Relaxed structures: Im-3m Mo(100) on Pm-3m LaPd3(100)

9 cells of Mo(100) on 5 of LaPd3(100), with [010] along [012]; the film is strained by −1.0% and −1.0% in the plane and +0.8% along its normal. The learned potential PET-MAD placed the film on the substrate, for up to three pairs of terminations. DFT then relaxed up to 6 Å on each side of the interface, with the rest of the substrate held and the rest of the film rigid, and the same atoms of each slab alone.

The interface (La15Mo72Pd45), relaxed in r2SCAN+rVV10:
132
Lattice="4.1837 8.3675 0 -8.3675 4.1837 0 0 0 38.4" pbc="T T F"
La 0 0.001 7.516
La -4.183 4.184 7.516
La 0 4.184 7.516
La -4.183 8.368 7.516
La 0 8.368 7.516
Pd -2.092 2.087 7.899
Pd -6.276 6.271 7.899
Pd -2.092 6.271 7.899
Pd 2.091 6.271 7.899
Pd -2.092 10.455 7.899
Pd -4.182 2.091 9.721
Pd 0.001 2.091 9.721
Pd -6.276 4.181 9.72
Pd -2.092 4.181 9.72
Pd 2.091 4.181 9.72
Pd -4.182 6.275 9.721
Pd 0.001 6.275 9.721
Pd -2.092 8.364 9.72
Pd 2.091 8.364 9.72
Pd -4.182 10.459 9.721
Pd -2.095 2.091 11.835
Pd -6.279 6.274 11.835
Pd -2.095 6.274 11.835
Pd 2.089 6.274 11.835
Pd -2.095 10.458 11.835
La -4.189 4.182 11.851
La -0.005 4.182 11.851
La -4.189 8.366 11.851
La -0.005 8.366 11.851
La 4.179 8.366 11.851
Pd -6.29 4.23 13.936
Pd -2.07 4.169 13.88
Pd 0.019 6.217 13.907
Pd -4.214 6.324 13.91
Pd 2.099 8.322 13.935
Pd -2.122 8.373 13.877
Pd -4.222 10.486 13.941
Pd -0.003 10.456 13.902
Pd 0.03 2.06 13.954
Pd 2.085 4.174 13.962
Pd -2.107 2.036 15.798
Pd -2.101 6.276 15.837
Pd -2.093 10.507 15.782
La -4.088 4.358 15.999
Pd 2.04 6.228 15.977
Pd -6.226 6.309 16.007
La -0.093 8.176 15.992
La -0.05 4.049 16.103
La -4.149 8.503 16.093
La -4.187 12.538 16.216
Pd -0.032 10.445 17.521
Pd 2.066 4.174 18.146
Pd -0.854 5.714 18.326
Pd -3.482 6.811 18.303
Pd 0.768 1.651 18.396
Pd -1.852 2.836 18.43
Pd 3.289 6.726 18.409
Pd -2.428 9.756 18.431
Pd -5.239 4.339 18.622
Pd 0.902 8.183 18.676
Mo -1.255 0.788 20.07
Mo 0.106 3.674 20.06
Mo -2.835 4.848 20.087
Mo 1.326 6.007 20.101
Mo -5.626 6.511 20.097
Mo -1.512 7.694 20.087
Mo -4.395 8.87 20.058
Mo -0.053 10.456 20.109
Mo -3.056 11.78 20.079
Mo 0.658 1.391 21.605
Mo -2.156 2.78 21.569
Mo -4.943 4.173 21.557
Mo -0.795 5.588 21.617
Mo -3.513 6.953 21.626
Mo 3.4 6.968 21.599
Mo 0.632 8.366 21.561
Mo -2.151 9.765 21.565
Mo 2.035 4.175 21.759
Mo -0.074 3.481 23.192
Mo -2.862 4.862 23.184
Mo -5.63 6.253 23.19
Mo 1.323 6.287 23.188
Mo -1.446 7.678 23.184
Mo -4.233 9.061 23.192
Mo 2.725 9.064 23.166
Mo -0.062 10.453 23.165
Mo -2.852 11.845 23.169
Mo 0.636 1.385 24.744
Mo -2.155 2.781 24.728
Mo -4.945 4.169 24.732
Mo -0.761 5.575 24.747
Mo -3.547 6.965 24.75
Mo 3.423 6.971 24.742
Mo 0.637 8.369 24.732
Mo -2.152 9.758 24.727
Mo 2.03 4.179 24.788
Mo -0.063 3.48 26.34
Mo -2.852 4.875 26.34
Mo -5.641 6.269 26.34
Mo 1.332 6.269 26.34
Mo -1.457 7.664 26.34
Mo -4.246 9.059 26.34
Mo 2.727 9.059 26.34
Mo -0.062 10.453 26.34
Mo -2.852 11.848 26.34
Mo 0.636 1.389 27.887
Mo -2.153 2.784 27.887
Mo -4.942 4.179 27.887
Mo 2.031 4.179 27.887
Mo -0.758 5.573 27.887
Mo -3.547 6.968 27.887
Mo 3.426 6.968 27.887
Mo 0.636 8.363 27.887
Mo -2.153 9.757 27.887
Mo -0.059 3.48 29.555
Mo -2.849 4.875 29.555
Mo -5.638 6.269 29.555
Mo 1.335 6.269 29.555
Mo -1.454 7.664 29.555
Mo -4.243 9.058 29.555
Mo 2.73 9.058 29.555
Mo -0.059 10.453 29.555
Mo -2.849 11.848 29.555
Mo 0.646 1.391 30.934
Mo -2.143 2.786 30.934
Mo -4.933 4.18 30.934
Mo 2.04 4.18 30.934
Mo -0.749 5.575 30.934
Mo -3.538 6.969 30.934
Mo 3.435 6.969 30.934
Mo 0.646 8.364 30.934
Mo -2.143 9.758 30.934

The strained slab of Im-3m Mo(100) alone (Mo72), relaxed in r2SCAN+rVV10:
72
Lattice="4.1837 8.3675 0 -8.3675 4.1837 0 0 0 24" pbc="T T F"
Mo -4.317 2.29 6.626
Mo -0.134 3.684 6.626
Mo -2.783 4.654 6.626
Mo 1.402 6.048 6.626
Mo -4.319 9.262 6.625
Mo -2.782 11.628 6.626
Mo -5.662 6.254 6.678
Mo -1.478 7.648 6.678
Mo 2.703 9.043 6.678
Mo 0.624 1.377 8.017
Mo -3.559 6.955 8.017
Mo 0.624 8.349 8.018
Mo -2.154 2.745 8.075
Mo 2.03 4.14 8.075
Mo -4.961 4.193 8.075
Mo -0.777 5.587 8.075
Mo 3.407 6.982 8.075
Mo -2.154 9.718 8.075
Mo -0.07 3.462 9.676
Mo -2.864 4.87 9.677
Mo -5.651 6.258 9.709
Mo 1.32 6.265 9.676
Mo -1.467 7.653 9.71
Mo -4.254 9.04 9.676
Mo 2.717 9.047 9.71
Mo -0.07 10.435 9.676
Mo -2.864 11.843 9.676
Mo 0.625 1.376 11.217
Mo -2.164 2.771 11.231
Mo -4.953 4.165 11.231
Mo 2.02 4.166 11.231
Mo -0.769 5.56 11.231
Mo -3.559 6.954 11.217
Mo 3.414 6.954 11.231
Mo 0.625 8.349 11.217
Mo -2.164 9.744 11.232
Mo -0.073 3.469 12.829
Mo -2.862 4.863 12.829
Mo -5.651 6.258 12.829
Mo 1.322 6.258 12.829
Mo -1.467 7.653 12.829
Mo -4.256 9.047 12.829
Mo 2.716 9.047 12.829
Mo -0.073 10.442 12.829
Mo -2.862 11.836 12.829
Mo 0.626 1.378 14.377
Mo -2.163 2.773 14.377
Mo -4.952 4.167 14.377
Mo 2.021 4.167 14.377
Mo -0.769 5.562 14.377
Mo -3.558 6.957 14.377
Mo 3.415 6.957 14.377
Mo 0.626 8.351 14.377
Mo -2.163 9.746 14.377
Mo -0.07 3.469 16.045
Mo -2.859 4.863 16.045
Mo -5.648 6.258 16.045
Mo 1.325 6.258 16.045
Mo -1.464 7.653 16.045
Mo -4.253 9.047 16.045
Mo 2.72 9.047 16.045
Mo -0.07 10.442 16.045
Mo -2.859 11.836 16.045
Mo 0.635 1.38 17.423
Mo -2.154 2.774 17.423
Mo -4.943 4.169 17.423
Mo 2.03 4.169 17.423
Mo -0.759 5.564 17.423
Mo -3.548 6.958 17.423
Mo 3.425 6.958 17.423
Mo 0.635 8.353 17.423
Mo -2.154 9.747 17.423
